Relaxed structures from a DFT study of cyclo[CH(SiH2)CHCHCHCH] adsorbed on Si-terminated C54-TiSi2(111)

They can include metastable forms and reference structures, such as a clean host or a free molecule. Learned potentials proposed many of the starting structures, and made any amorphous part.

A slab (C5H7Si49Ti24), relaxed in rev-vdW-DF2 with the first 30 atoms held:
85
Lattice="11.8869 0 0 -3.2621 11.4608 0 0 0 25" pbc="T T F"
Si 0.07 2.651 6
Si 6.014 2.651 6
Si 2.945 6.471 6
Si 8.889 6.471 6
Si -0.123 10.292 6
Si 5.82 10.292 6
Si 3.042 1.896 6.934
Si 8.986 1.896 6.934
Si -0.026 5.716 6.934
Si 5.917 5.716 6.934
Si 2.849 9.536 6.934
Si 8.792 9.536 6.934
Ti 5.072 0.384 7.256
Ti 11.016 0.384 7.256
Ti 2.004 4.204 7.256
Ti 7.947 4.204 7.256
Ti -1.065 8.024 7.256
Ti 4.879 8.024 7.256
Ti -0.968 3.448 8.19
Ti 4.975 3.448 8.19
Ti 1.907 7.269 8.19
Ti 7.85 7.269 8.19
Ti -1.162 11.089 8.19
Ti 4.782 11.089 8.19
Si 1.062 1.936 8.512
Si 7.005 1.936 8.512
Si 3.937 5.757 8.512
Si 9.88 5.757 8.512
Si 0.868 9.577 8.512
Si 6.812 9.577 8.512
Si -2.149 8.858 9.445
Si 4.004 1.215 9.455
Si 9.941 1.214 9.462
Si 0.908 5.024 9.468
Si 6.875 5.028 9.454
Si 3.81 8.845 9.453
Si 8.871 3.463 9.743
Si -0.17 7.279 9.697
Si 5.805 7.267 9.728
Si 2.727 11.092 9.73
Si 8.674 11.089 9.693
Si 2.915 3.458 9.771
Si 5.9 2.698 10.538
Si 2.858 6.529 10.538
Si -0.245 10.337 10.537
Si 5.682 10.327 10.534
Si -0.065 2.702 10.584
Si 8.779 6.522 10.574
Ti 1.995 1.181 11.115
Ti 7.947 1.188 11.137
Ti 4.887 5.001 11.143
Ti 1.807 8.849 11.111
Ti 7.733 8.821 11.113
Ti -1.06 5.009 11.228
Ti 10.851 0.376 11.826
Ti 4.935 0.451 11.894
Ti 7.824 4.243 11.902
Ti -1.209 8.105 11.878
Ti 4.756 8.069 11.891
Ti 1.779 4.235 12.006
Si 0.808 6.651 12.076
Si -2.308 10.382 12.202
Si 3.632 10.389 12.248
Si 3.798 2.751 12.286
Si 6.746 6.562 12.256
Si 9.793 2.648 12.555
Si 6.14 2.605 12.896
Si 9.12 6.35 12.93
Si 3.1 6.44 12.903
Si 5.953 10.224 12.895
Si 0.022 10.257 12.9
Si 0.395 2.125 13.002
Si -0.139 4.867 13.817
H 1.415 4.386 13.881
C 9.692 2.904 14.584
H 0.026 6.113 14.656
H 8.797 3.487 14.837
C 0.064 2.296 14.972
C -0.856 3.53 14.994
C 9.764 1.52 15.114
H 8.901 0.862 15.213
C 11.061 1.169 15.332
H 1.028 2.396 15.487
H 11.416 0.177 15.611
H -0.923 3.954 16.017

A slab (C5H7Si49Ti24), relaxed in rev-vdW-DF2 with the first 30 atoms held:
85
Lattice="11.8869 0 0 -3.2621 11.4608 0 0 0 25" pbc="T T F"
Si 0.07 2.651 6
Si 6.014 2.651 6
Si 2.945 6.471 6
Si 8.889 6.471 6
Si -0.123 10.292 6
Si 5.82 10.292 6
Si 3.042 1.896 6.934
Si 8.986 1.896 6.934
Si -0.026 5.716 6.934
Si 5.917 5.716 6.934
Si 2.849 9.536 6.934
Si 8.792 9.536 6.934
Ti 5.072 0.384 7.256
Ti 11.016 0.384 7.256
Ti 2.004 4.204 7.256
Ti 7.947 4.204 7.256
Ti -1.065 8.024 7.256
Ti 4.879 8.024 7.256
Ti -0.968 3.448 8.19
Ti 4.975 3.448 8.19
Ti 1.907 7.269 8.19
Ti 7.85 7.269 8.19
Ti -1.162 11.089 8.19
Ti 4.782 11.089 8.19
Si 1.062 1.936 8.512
Si 7.005 1.936 8.512
Si 3.937 5.757 8.512
Si 9.88 5.757 8.512
Si 0.868 9.577 8.512
Si 6.812 9.577 8.512
Si 3.976 1.217 9.449
Si -2.145 8.847 9.447
Si 9.941 1.212 9.461
Si 0.924 5.029 9.456
Si 6.873 5.026 9.46
Si 3.809 8.855 9.456
Si 2.925 3.459 9.736
Si 8.869 3.452 9.728
Si -0.148 7.275 9.723
Si 5.8 7.27 9.735
Si 2.711 11.098 9.739
Si 8.674 11.093 9.72
Si -0.05 2.702 10.542
Si 5.885 2.681 10.523
Si 2.83 6.508 10.542
Si 8.762 6.516 10.544
Si 5.727 10.352 10.544
Si -0.226 10.369 10.606
Ti 1.984 1.186 11.117
Ti 7.936 1.184 11.14
Ti -1.078 5.002 11.126
Ti 4.866 4.993 11.135
Ti 1.802 8.812 11.111
Ti 7.754 8.825 11.131
Ti 10.9 0.435 11.901
Ti 1.855 4.273 11.888
Ti 7.825 4.272 11.888
Ti -1.219 8.053 11.887
Ti 4.751 8.076 11.896
Ti 4.944 0.434 11.986
Si 0.749 6.56 12.243
Si -2.226 10.404 12.223
Si 3.66 10.361 12.173
Si 3.787 2.744 12.267
Si 9.759 2.738 12.264
Si 6.698 6.565 12.261
Si 0.207 2.614 12.901
Si 6.13 2.692 12.865
Si 3.078 6.443 12.907
Si 9.032 6.411 12.913
Si 5.971 10.236 12.911
Si 0.075 9.94 13.002
H 5.433 0.592 13.871
Si 1.361 10.944 14.632
H 1.946 1.263 15.152
H 2.399 10.011 15.17
H 3.089 3.66 15.308
C 2.926 1.492 15.569
C 3.519 2.72 15.651
C 3.865 0.474 16.098
C 4.827 2.578 16.258
H 5.525 3.395 16.434
C 5.037 1.264 16.57
H 0.189 11.183 16.789
H 5.916 0.834 17.046

A slab (C5H7Si49Ti24), relaxed in rev-vdW-DF2 with the first 30 atoms held:
85
Lattice="11.8869 0 0 -3.2621 11.4608 0 0 0 25" pbc="T T F"
Si 0.07 2.651 6
Si 6.014 2.651 6
Si 2.945 6.471 6
Si 8.889 6.471 6
Si -0.123 10.292 6
Si 5.82 10.292 6
Si 3.042 1.896 6.934
Si 8.986 1.896 6.934
Si -0.026 5.716 6.934
Si 5.917 5.716 6.934
Si 2.849 9.536 6.934
Si 8.792 9.536 6.934
Ti 5.072 0.384 7.256
Ti 11.016 0.384 7.256
Ti 2.004 4.204 7.256
Ti 7.947 4.204 7.256
Ti -1.065 8.024 7.256
Ti 4.879 8.024 7.256
Ti -0.968 3.448 8.19
Ti 4.975 3.448 8.19
Ti 1.907 7.269 8.19
Ti 7.85 7.269 8.19
Ti -1.162 11.089 8.19
Ti 4.782 11.089 8.19
Si 1.062 1.936 8.512
Si 7.005 1.936 8.512
Si 3.937 5.757 8.512
Si 9.88 5.757 8.512
Si 0.868 9.577 8.512
Si 6.812 9.577 8.512
Si 3.997 1.212 9.467
Si 9.933 1.21 9.451
Si 0.912 5.045 9.451
Si 6.869 5.034 9.46
Si 3.808 8.849 9.457
Si -2.147 8.854 9.45
Si 8.87 3.463 9.732
Si -0.156 7.283 9.733
Si 5.799 7.272 9.729
Si 2.729 11.09 9.728
Si 8.66 11.089 9.718
Si 2.888 3.465 9.767
Si -0.047 2.729 10.53
Si 5.929 2.715 10.503
Si 2.82 6.508 10.519
Si 8.771 6.522 10.542
Si -0.248 10.337 10.53
Si 5.7 10.345 10.541
Ti 1.979 1.172 11.111
Ti 7.933 1.187 11.133
Ti -1.077 5.013 11.135
Ti 1.797 8.826 11.126
Ti 7.739 8.825 11.118
Ti 4.872 4.999 11.155
Ti 4.941 0.439 11.892
Ti 10.857 0.441 11.874
Ti 7.814 4.284 11.887
Ti -1.234 8.101 11.891
Ti 4.769 8.111 11.88
Ti 1.824 4.284 12.012
Si -2.334 10.4 12.244
Si 3.62 10.387 12.246
Si 9.761 2.756 12.267
Si 0.707 6.601 12.276
Si 6.678 6.569 12.272
Si 3.753 2.671 12.402
Si 0.194 2.503 12.886
Si 6.138 2.627 12.851
Si 9.015 6.441 12.905
Si 3.029 6.583 12.852
Si 0 10.27 12.883
Si 5.953 10.258 12.909
H 1.828 4.502 14.058
Si 3.02 3.588 14.444
H 4.039 4.503 15.052
H 11.662 0.295 15.575
C 0.711 0.841 15.697
C 0.847 2.203 15.728
H 0.046 2.941 15.74
C 2.014 0.228 15.847
H -1.064 10.615 15.847
C 2.288 2.535 15.894
C 2.954 1.204 15.99
H 4.026 1.063 16.119
H 2.484 3.192 16.762

A slab (C5H7Si49Ti24), relaxed in rev-vdW-DF2 with the first 30 atoms held:
85
Lattice="11.8869 0 0 -3.2621 11.4608 0 0 0 25" pbc="T T F"
Si 0.07 2.651 6
Si 6.014 2.651 6
Si 2.945 6.471 6
Si 8.889 6.471 6
Si -0.123 10.292 6
Si 5.82 10.292 6
Si 3.042 1.896 6.934
Si 8.986 1.896 6.934
Si -0.026 5.716 6.934
Si 5.917 5.716 6.934
Si 2.849 9.536 6.934
Si 8.792 9.536 6.934
Ti 5.072 0.384 7.256
Ti 11.016 0.384 7.256
Ti 2.004 4.204 7.256
Ti 7.947 4.204 7.256
Ti -1.065 8.024 7.256
Ti 4.879 8.024 7.256
Ti -0.968 3.448 8.19
Ti 4.975 3.448 8.19
Ti 1.907 7.269 8.19
Ti 7.85 7.269 8.19
Ti -1.162 11.089 8.19
Ti 4.782 11.089 8.19
Si 1.062 1.936 8.512
Si 7.005 1.936 8.512
Si 3.937 5.757 8.512
Si 9.88 5.757 8.512
Si 0.868 9.577 8.512
Si 6.812 9.577 8.512
Si 3.978 1.223 9.435
Si 0.914 5.028 9.446
Si 9.932 1.194 9.478
Si 6.876 5.029 9.461
Si -2.147 8.844 9.454
Si 3.803 8.853 9.465
Si 2.918 3.465 9.725
Si 8.867 3.45 9.739
Si -0.152 7.273 9.709
Si 5.796 7.275 9.738
Si 2.724 11.082 9.738
Si 8.683 11.097 9.725
Si 5.876 2.677 10.534
Si 5.706 10.294 10.49
Si -0.055 2.694 10.552
Si 2.847 6.544 10.584
Si 8.787 6.53 10.554
Si -0.263 10.361 10.583
Ti 1.994 1.198 11.112
Ti -1.072 5.001 11.13
Ti 4.868 5.004 11.129
Ti 1.788 8.832 11.087
Ti 7.895 1.127 11.191
Ti 7.768 8.839 11.16
Ti 4.906 0.482 11.824
Ti 10.94 0.43 11.9
Ti 1.843 4.24 11.89
Ti 7.826 4.254 11.904
Ti -1.171 8.067 11.892
Ti 4.764 8.084 11.962
Si 9.767 2.72 12.243
Si 0.818 6.572 12.193
Si 6.735 6.55 12.195
Si 3.808 2.745 12.26
Si -2.141 10.41 12.301
Si 3.35 10.219 12.743
Si 5.773 10.47 12.79
Si 0.222 2.587 12.923
Si 6.158 2.604 12.895
Si 9.053 6.42 12.925
Si 3.127 6.169 12.967
Si 0.239 9.989 12.987
H 5.322 8.142 13.834
Si 4.037 7.594 14.56
C 2.706 10.272 14.614
C 1.148 10.358 14.724
H 0.798 11.357 15.038
H 3.148 11.174 15.069
C 3.112 9.016 15.45
H 4.704 6.739 15.598
C 0.77 9.27 15.67
H -0.262 9.089 15.975
C 1.825 8.533 16.054
H 3.838 9.297 16.24
H 1.771 7.671 16.722

A slab (C5H7Si49Ti24), relaxed in rev-vdW-DF2 with the first 30 atoms held:
85
Lattice="11.8869 0 0 -3.2621 11.4608 0 0 0 25" pbc="T T F"
Si 0.07 2.651 6
Si 6.014 2.651 6
Si 2.945 6.471 6
Si 8.889 6.471 6
Si -0.123 10.292 6
Si 5.82 10.292 6
Si 3.042 1.896 6.934
Si 8.986 1.896 6.934
Si -0.026 5.716 6.934
Si 5.917 5.716 6.934
Si 2.849 9.536 6.934
Si 8.792 9.536 6.934
Ti 5.072 0.384 7.256
Ti 11.016 0.384 7.256
Ti 2.004 4.204 7.256
Ti 7.947 4.204 7.256
Ti -1.065 8.024 7.256
Ti 4.879 8.024 7.256
Ti -0.968 3.448 8.19
Ti 4.975 3.448 8.19
Ti 1.907 7.269 8.19
Ti 7.85 7.269 8.19
Ti -1.162 11.089 8.19
Ti 4.782 11.089 8.19
Si 1.062 1.936 8.512
Si 7.005 1.936 8.512
Si 3.937 5.757 8.512
Si 9.88 5.757 8.512
Si 0.868 9.577 8.512
Si 6.812 9.577 8.512
Si 3.774 8.858 9.419
Si 4.001 1.221 9.46
Si 9.916 1.209 9.452
Si 0.923 5.018 9.464
Si 6.86 5.033 9.472
Si -2.124 8.855 9.463
Si 2.93 3.461 9.739
Si 8.854 3.461 9.744
Si -0.136 7.269 9.721
Si 5.788 7.274 9.717
Si 2.734 11.113 9.719
Si 8.634 11.102 9.78
Si -0.059 2.678 10.533
Si 5.888 2.741 10.549
Si 2.807 6.5 10.537
Si 8.767 6.495 10.453
Si -0.177 10.368 10.508
Si 5.679 10.353 10.605
Ti 7.912 1.201 11.083
Ti -1.09 5.001 11.147
Ti 1.822 8.839 11.126
Ti 7.744 8.779 11.125
Ti 2.012 1.181 11.16
Ti 4.895 5.068 11.198
Ti 4.626 8.048 11.788
Ti 4.993 0.462 11.895
Ti 1.872 4.263 11.9
Ti 7.782 4.349 11.914
Ti -1.143 8.123 11.86
Ti 10.775 0.375 12.05
Si 9.687 2.748 12.251
Si 3.832 2.753 12.264
Si 0.74 6.564 12.252
Si 3.805 10.41 12.283
Si -2.354 10.327 12.362
Si 8.978 6.559 12.753
Si 6.597 6.726 12.818
Si 6.181 2.636 12.907
Si 0.13 2.686 12.876
Si 3.053 6.413 12.917
Si 0.025 10.299 12.861
Si 6.065 9.783 13.063
H 10.719 0.451 14.1
Si 8.603 10.911 14.447
C 6.55 7.454 14.729
C 6.404 9.009 14.81
H 5.689 6.928 15.175
H 0.894 0.244 15.33
C 7.833 7.186 15.434
H 5.526 9.272 15.423
C 7.706 9.548 15.475
H 8.201 6.175 15.617
C 8.488 8.31 15.792
H 9.463 8.33 16.282
H 7.473 10.093 16.412
